Relaxed crystal structures

TiFeAs (P4/nmm), no spin, relaxed in r2SCAN+rVV10:
{"group": "P4/nmm", "origin": 2, "cell": {"a": 3.698, "c": 5.978}, "sites": [["Fe", "2a", 0.75, 0.25, 0], ["Ti", "2c", 0.25, 0.25, 0.6886], ["As", "2c", 0.25, 0.25, 0.2489]]}

TiNiAs (P4/nmm), relaxed in r2SCAN+rVV10:
{"group": "P4/nmm", "origin": 2, "cell": {"a": 3.61, "c": 6.287}, "sites": [["Ni", "2a", 0.75, 0.25, 0], ["Ti", "2c", 0.25, 0.25, 0.6542], ["As", "2c", 0.25, 0.25, 0.2464]]}
